Relaxed point defects in Nb5Si3 (P63/mcm)

Each is one defect in a periodic cell, named by the atoms that it adds and removes. Nearby atoms may have rearranged, and its site needn't be the most stable one. Unless it was free, the lattice is the bulk crystal's, which may come from another functional.

Co in place of one Si atom (CoNb60Si35), relaxed in PBEsol:
96
Lattice="0 0 -10.4421 0 -13.006 0 -11.2635 6.503 0" pbc="T T T"
Nb -0.005 -8.667 -10.439
Nb -7.501 -4.324 -10.432
Nb -0.007 -4.336 -10.438
Nb -7.498 4.327 -10.43
Nb -0.938 -11.361 -9.137
Si -2.306 -9.045 -9.14
Nb -4.747 -8.107 -9.136
Nb -9.366 -6.502 -9.135
Co -6.795 -6.502 -9.129
Nb -1.875 -6.502 -9.137
Nb -4.747 -4.898 -9.132
Si -2.306 -3.959 -9.136
Si -9.778 -3.944 -9.135
Si -6.03 -2.55 -9.141
Nb -8.443 -1.608 -9.14
Nb -0.937 -1.644 -9.136
Si -10.464 0.001 -9.135
Nb -5.625 0.001 -9.132
Si -2.949 0.001 -9.134
Nb -8.441 1.608 -9.134
Si -6.03 2.551 -9.133
Si -9.777 3.945 -9.139
Nb -3.752 -10.833 -7.829
Nb -0.006 -8.671 -7.837
Nb -7.496 -4.323 -7.84
Nb -0.004 -4.334 -7.836
Nb -3.754 -2.171 -7.83
Nb -7.497 4.325 -7.838
Si -8.292 -6.502 -6.577
Nb -5.624 -6.502 -6.604
Nb -6.569 -1.621 -6.553
Nb -1.853 0.001 -6.579
Si -1.475 -10.443 -6.521
Si -5.233 -9.056 -6.522
Nb -2.824 -8.121 -6.505
Si -0.794 -6.502 -6.54
Nb -10.328 -4.886 -6.483
Nb -2.825 -4.884 -6.497
Si -5.233 -3.947 -6.519
Si -8.983 -2.563 -6.538
Si -1.475 -2.562 -6.525
Nb -9.374 0 -6.482
Si -4.544 0.001 -6.521
Nb -6.567 1.624 -6.537
Si -8.982 2.562 -6.532
Nb -10.326 4.885 -6.493
Nb -7.501 -8.666 -5.22
Nb -7.503 -4.337 -5.222
Nb -11.256 -2.165 -5.224
Nb -3.749 -2.161 -5.219
Nb -11.257 2.168 -5.224
Nb -3.75 2.165 -5.218
Nb -0.918 -11.384 -3.908
Si -2.264 -9.069 -3.919
Nb -4.671 -8.134 -3.908
Nb -9.338 -6.501 -3.917
Si -6.671 -6.501 -3.91
Nb -1.873 -6.501 -3.93
Nb -4.672 -4.867 -3.904
Si -9.772 -3.941 -3.914
Si -2.264 -3.932 -3.915
Si -6.033 -2.554 -3.919
Nb -8.449 -1.627 -3.92
Nb -0.917 -1.617 -3.92
Si -10.462 0.002 -3.914
Nb -5.631 0.003 -3.92
Si -2.941 0.002 -3.913
Nb -8.448 1.632 -3.904
Si -6.032 2.559 -3.912
Si -9.772 3.945 -3.917
Nb -3.75 -10.84 -2.611
Nb -7.504 -8.666 -2.605
Nb -7.502 -4.335 -2.607
Nb -11.259 -2.166 -2.609
Nb -3.751 -2.162 -2.612
Nb -11.257 2.17 -2.608
Si -1.477 -10.44 -1.304
Si -5.236 -9.057 -1.305
Nb -2.83 -8.119 -1.338
Si -8.296 -6.501 -1.255
Si -0.8 -6.501 -1.299
Nb -10.329 -4.883 -1.342
Nb -2.829 -4.882 -1.336
Si -5.236 -3.945 -1.301
Si -8.985 -2.56 -1.297
Si -1.476 -2.561 -1.308
Nb -6.571 -1.62 -1.29
Nb -9.379 0.003 -1.345
Si -4.546 0.002 -1.311
Nb -6.571 1.624 -1.283
Si -8.985 2.566 -1.289
Nb -10.33 4.888 -1.344
Nb -5.627 -6.501 -1.212
Nb -1.854 0.002 -1.248
Nb -3.755 -10.835 0.001
Nb -3.752 -2.168 0
